Relaxed crystal structures

Sc2SnSiSe6 (P63/mcm), relaxed in r2SCAN+rVV10:
{"group": "P6_3/mcm", "cell": {"a": 6.586, "c": 14.132}, "sites": [["Sc", "4d", "1/3", "2/3", 0], ["Sn", "2a", 0, 0, 0.25], ["Si", "2b", 0, 0, 0], ["Se", "12k", 0.3111, 0, 0.1023]]}

Sc2SnSiSe6 (R3), relaxed in r2SCAN+rVV10:
{"group": "R3", "cell": {"a": 6.642, "c": 19.975}, "sites": [["Sc", "3a", 0, 0, 0.3333], ["Sc", "3a", 0, 0, 0.6653], ["Si", "3a", 0, 0, 0.0593], ["Sn", "3a", 0, 0, 0.9353], ["Se", "9b", 0.3377, 0.0023, 0.0846], ["Se", "9b", 0.6221, -0.0013, 0.912]]}

Sc2SnSiSe6 (P-1), relaxed in r2SCAN+rVV10:
{"group": "P-1", "cell": {"a": 7.78, "b": 9.539, "c": 9.075, "alpha": 116.13, "beta": 102.22, "gamma": 78.24}, "sites": [["Sc", "2i", 0.9253, 0.8436, 0.0457], ["Sc", "2i", 0.4215, 0.8459, 0.0401], ["Sn", "2i", 0.7509, 1.0319, 0.5379], ["Si", "2i", 0.2626, 0.5984, 0.143], ["Se", "2i", 0.1565, 0.0573, 0.1954], ["Se", "2i", 0.662, 0.0485, 0.1986], ["Se", "2i", 0.1943, 0.6198, 0.898], ["Se", "2i", 0.6774, 0.6406, 0.8528], ["Se", "2i", 0.0289, 0.7352, 0.2919], ["Se", "2i", 0.5, 0.737, 0.2888]]}

Sc2SnSiSe6 (P-1), relaxed in r2SCAN+rVV10:
{"group": "P-1", "cell": {"a": 7.718, "b": 9.557, "c": 7.311, "alpha": 93.42, "beta": 91.1, "gamma": 78.32}, "sites": [["Sc", "2i", 0.9157, 0.8243, 0.0537], ["Sc", "2i", 0.4177, 0.8326, 0.0437], ["Sn", "2i", 0.1912, 0.8124, 0.5129], ["Si", "2i", 0.2435, 0.5503, 0.1677], ["Se", "2i", 0.1258, 0.99, 0.2213], ["Se", "2i", 0.634, 0.9771, 0.2215], ["Se", "2i", 0.2084, 0.6545, 0.8912], ["Se", "2i", 0.6965, 0.6914, 0.8311], ["Se", "2i", 0.9844, 0.6369, 0.3203], ["Se", "2i", 0.4661, 0.6403, 0.3141]]}

Sc2SnSiSe6 (P-1), relaxed in r2SCAN+rVV10:
{"group": "P-1", "cell": {"a": 6.587, "b": 9.973, "c": 9.756, "alpha": 79.66, "beta": 108.37, "gamma": 71.82}, "sites": [["Sc", "2i", 0.7802, 0.4107, -0.0176], ["Sc", "2i", 0.6199, 0.7875, 0.0131], ["Sn", "2i", 0.2404, 0.1904, 0.4726], ["Si", "2i", 0.1422, 0.933, 0.2355], ["Se", "2i", 0.4534, 0.947, 0.1828], ["Se", "2i", 0.8289, 0.1491, 0.163], ["Se", "2i", 0.0576, 0.7333, 0.2098], ["Se", "2i", 0.2271, 0.3388, 0.1701], ["Se", "2i", 0.6566, 0.5394, 0.177], ["Se", "2i", 0.296, 0.8937, 0.4928]]}

Sc2SnSiSe6 (P-1), relaxed in r2SCAN+rVV10:
{"group": "P-1", "cell": {"a": 7.802, "b": 9.557, "c": 8.375, "alpha": 99.75, "beta": 117.07, "gamma": 78.22}, "sites": [["Sc", "2i", 0.9468, 0.8319, 0.0573], ["Sc", "2i", 0.4352, 0.8394, 0.0512], ["Sn", "2i", 0.422, 0.8221, 0.5249], ["Si", "2i", 0.3163, 0.5675, 0.1637], ["Se", "2i", 0.2269, 1.0022, 0.2185], ["Se", "2i", 0.7359, 0.9871, 0.2173], ["Se", "2i", 0.1565, 0.6602, 0.8929], ["Se", "2i", 0.6365, 0.6787, 0.8645], ["Se", "2i", 0.1328, 0.6447, 0.3188], ["Se", "2i", 0.6065, 0.6506, 0.3168]]}

Sc2SnSiSe6 (P-1), relaxed in r2SCAN+rVV10:
{"group": "P-1", "cell": {"a": 7.861, "b": 9.507, "c": 7.395, "alpha": 96.33, "beta": 88.45, "gamma": 78.26}, "sites": [["Sc", "2i", 0.9178, 0.8279, 0.0616], ["Sc", "2i", 0.4082, 0.833, 0.0657], ["Sn", "2i", 0.6939, 0.828, 0.5663], ["Si", "2i", 0.2309, 0.5795, 0.1774], ["Se", "2i", 0.1135, 1.0113, 0.221], ["Se", "2i", 0.619, 0.9986, 0.2218], ["Se", "2i", 0.2122, 0.6615, 0.8986], ["Se", "2i", 0.706, 0.6731, 0.8732], ["Se", "2i", 0.9603, 0.6437, 0.3119], ["Se", "2i", 0.442, 0.6597, 0.3257]]}

CaSc2SiSe6 (P-1), relaxed in r2SCAN+rVV10:
{"group": "P-1", "cell": {"a": 7.827, "b": 9.559, "c": 7.211, "alpha": 97.63, "beta": 89.97, "gamma": 78.21}, "sites": [["Sc", "2i", 0.9232, 0.8326, 0.0589], ["Sc", "2i", 0.4097, 0.8317, 0.0565], ["Ca", "2i", 0.6797, 0.8229, 0.5387], ["Si", "2i", 0.2334, 0.5761, 0.1724], ["Se", "2i", 0.1226, 1.0075, 0.2218], ["Se", "2i", 0.6222, 0.9975, 0.2322], ["Se", "2i", 0.2103, 0.6576, 0.8891], ["Se", "2i", 0.7057, 0.6722, 0.8592], ["Se", "2i", 0.9714, 0.6512, 0.3178], ["Se", "2i", 0.4539, 0.6567, 0.3192]]}

CaSc2SiSe6 (P-1), relaxed in r2SCAN+rVV10:
{"group": "P-1", "cell": {"a": 7.812, "b": 9.59, "c": 8.226, "alpha": 100.89, "beta": 118.35, "gamma": 78.1}, "sites": [["Sc", "2i", 0.947, 0.8298, 0.0587], ["Sc", "2i", 0.4418, 0.8352, 0.0578], ["Ca", "2i", 0.4253, 0.829, 0.5438], ["Si", "2i", 0.3159, 0.5727, 0.1658], ["Se", "2i", 0.236, 1.0061, 0.2303], ["Se", "2i", 0.7416, 0.9924, 0.2239], ["Se", "2i", 0.1529, 0.6643, 0.8871], ["Se", "2i", 0.6382, 0.6747, 0.8682], ["Se", "2i", 0.1277, 0.6456, 0.3156], ["Se", "2i", 0.6108, 0.6529, 0.3234]]}

Sc2SnSiSe6 (C2/c), relaxed in r2SCAN+rVV10:
{"group": "C2/c", "cell": {"a": 14.914, "b": 7.8, "c": 18.713, "beta": 95.06}, "sites": [["Sc", "8f", 0.7784, 0.1254, 0.9162], ["Sc", "8f", 0.7759, 0.6195, 0.9195], ["Sn", "8f", 0.0126, 0.3647, 0.9109], ["Si", "8f", 0.8317, 0.3743, 0.7839], ["Se", "8f", 0.8593, 0.37, 0.0009], ["Se", "8f", 0.8587, 0.8756, 0.994], ["Se", "8f", 0.6963, 0.3726, 0.8302], ["Se", "8f", 0.6823, 0.8726, 0.8393], ["Se", "8f", 0.9085, 0.1334, 0.8223], ["Se", "8f", 0.9091, 0.6099, 0.8253]]}

Sc2SnSiSe6 (P-1), relaxed in r2SCAN+rVV10:
{"group": "P-1", "cell": {"a": 7.81, "b": 19.168, "c": 8.383, "alpha": 100.16, "beta": 118.24, "gamma": 78.4}, "sites": [["Sc", "1a", 0, 0, 0], ["Sc", "1d", 0.5, 0, 0], ["Sc", "1c", 0, 0.5, 0], ["Sc", "1e", 0.5, 0.5, 0], ["Sc", "2i", 0.3885, 0.8327, 0.1057], ["Sc", "2i", 0.8905, 0.8346, 0.1049], ["Sn", "1b", 0, 0, 0.5], ["Sn", "1h", 0.5, 0.5, 0.5], ["Sn", "2i", 0.3969, 0.8251, 0.588], ["Si", "2i", 0.2573, 0.7022, 0.2128], ["Si", "2i", 0.6288, 0.6285, 0.8862], ["Se", "2i", 0.1866, 0.9162, 0.2772], ["Se", "2i", 0.6848, 0.9103, 0.2737], ["Se", "2i", 0.2032, 0.917, 0.8281], ["Se", "2i", 0.7101, 0.9182, 0.8355], ["Se", "2i", 0.099, 0.7482, 0.9403], ["Se", "2i", 0.5859, 0.7521, 0.9212], ["Se", "2i", 0.559, 0.7393, 0.3676], ["Se", "2i", 0.0821, 0.74, 0.3699], ["Se", "2i", 0.792, 0.5829, 0.1633], ["Se", "2i", 0.3015, 0.5794, 0.178], ["Se", "2i", 0.8128, 0.5909, 0.7366], ["Se", "2i", 0.3313, 0.59, 0.7345]]}

Sc2SnSiSe6 (C2/c), relaxed in r2SCAN+rVV10:
{"group": "C2/c", "cell": {"a": 13.735, "b": 8.455, "c": 19.104, "beta": 102.85}, "sites": [["Sc", "8f", 0.696, 0.7511, 0.0853], ["Sc", "8f", 0.9411, 0.9826, 0.0802], ["Sn", "8f", 0.696, 0.2255, 0.0859], ["Si", "8f", 0.8253, 0.983, 0.2155], ["Se", "8f", 0.7512, 0.9696, 0.9986], ["Se", "8f", 0.0073, 0.2251, 0.0103], ["Se", "8f", 0.8854, 0.7633, 0.1714], ["Se", "8f", 0.137, 0.9947, 0.1612], ["Se", "8f", 0.6555, 0.98, 0.1759], ["Se", "8f", 0.8917, 0.1986, 0.1732]]}

Sc2SnSiSe6 (P-1), relaxed in r2SCAN+rVV10:
{"group": "P-1", "cell": {"a": 7.826, "b": 9.986, "c": 8.061, "alpha": 101.63, "beta": 118.98, "gamma": 101.17}, "sites": [["Sc", "2i", 0.8176, 0.8217, 0.9826], ["Sc", "2i", 0.3233, 0.8243, 0.9787], ["Sn", "2i", 0.3168, 0.8214, 0.4929], ["Si", "2i", 0.7098, 0.6121, 0.372], ["Se", "2i", 0.2214, -0.0231, 0.2053], ["Se", "2i", 0.725, 0.9828, 0.2096], ["Se", "2i", 0.897, 0.6691, 0.7145], ["Se", "2i", 0.4105, 0.6474, 0.7463], ["Se", "2i", 0.4095, 0.6582, 0.2309], ["Se", "2i", 0.8948, 0.6548, 0.2282]]}

MgSc2SiSe6 (P-1), relaxed in r2SCAN+rVV10:
{"group": "P-1", "cell": {"a": 7.695, "b": 9.849, "c": 7.715, "alpha": 101.42, "beta": 119.56, "gamma": 101.36}, "sites": [["Sc", "2i", 0.8253, 0.8283, 0.9997], ["Sc", "2i", 0.3308, 0.8257, 0.9914], ["Mg", "2i", 0.3255, 0.8225, 0.5031], ["Si", "2i", 0.7144, 0.6119, 0.3835], ["Se", "2i", 0.2451, -0.0098, 0.2408], ["Se", "2i", 0.7392, 0.9975, 0.237], ["Se", "2i", 0.9063, 0.6607, 0.7403], ["Se", "2i", 0.4137, 0.6528, 0.7459], ["Se", "2i", 0.4122, 0.6639, 0.2512], ["Se", "2i", 0.9116, 0.6614, 0.247]]}

MgSc2SiSe6 (P-1), relaxed in r2SCAN+rVV10:
{"group": "P-1", "cell": {"a": 7.756, "b": 9.498, "c": 7.828, "alpha": 102.05, "beta": 119.09, "gamma": 78.06}, "sites": [["Sc", "2i", 0.9509, 0.8346, 0.0696], ["Sc", "2i", 0.4417, 0.8355, 0.0597], ["Mg", "2i", 0.4319, 0.8286, 0.5438], ["Si", "2i", 0.3198, 0.5729, 0.1789], ["Se", "2i", 0.2439, 1.0114, 0.2462], ["Se", "2i", 0.7419, 1, 0.2426], ["Se", "2i", 0.1492, 0.6588, 0.8825], ["Se", "2i", 0.6361, 0.6774, 0.8573], ["Se", "2i", 0.1423, 0.6584, 0.3476], ["Se", "2i", 0.6167, 0.66, 0.3454]]}
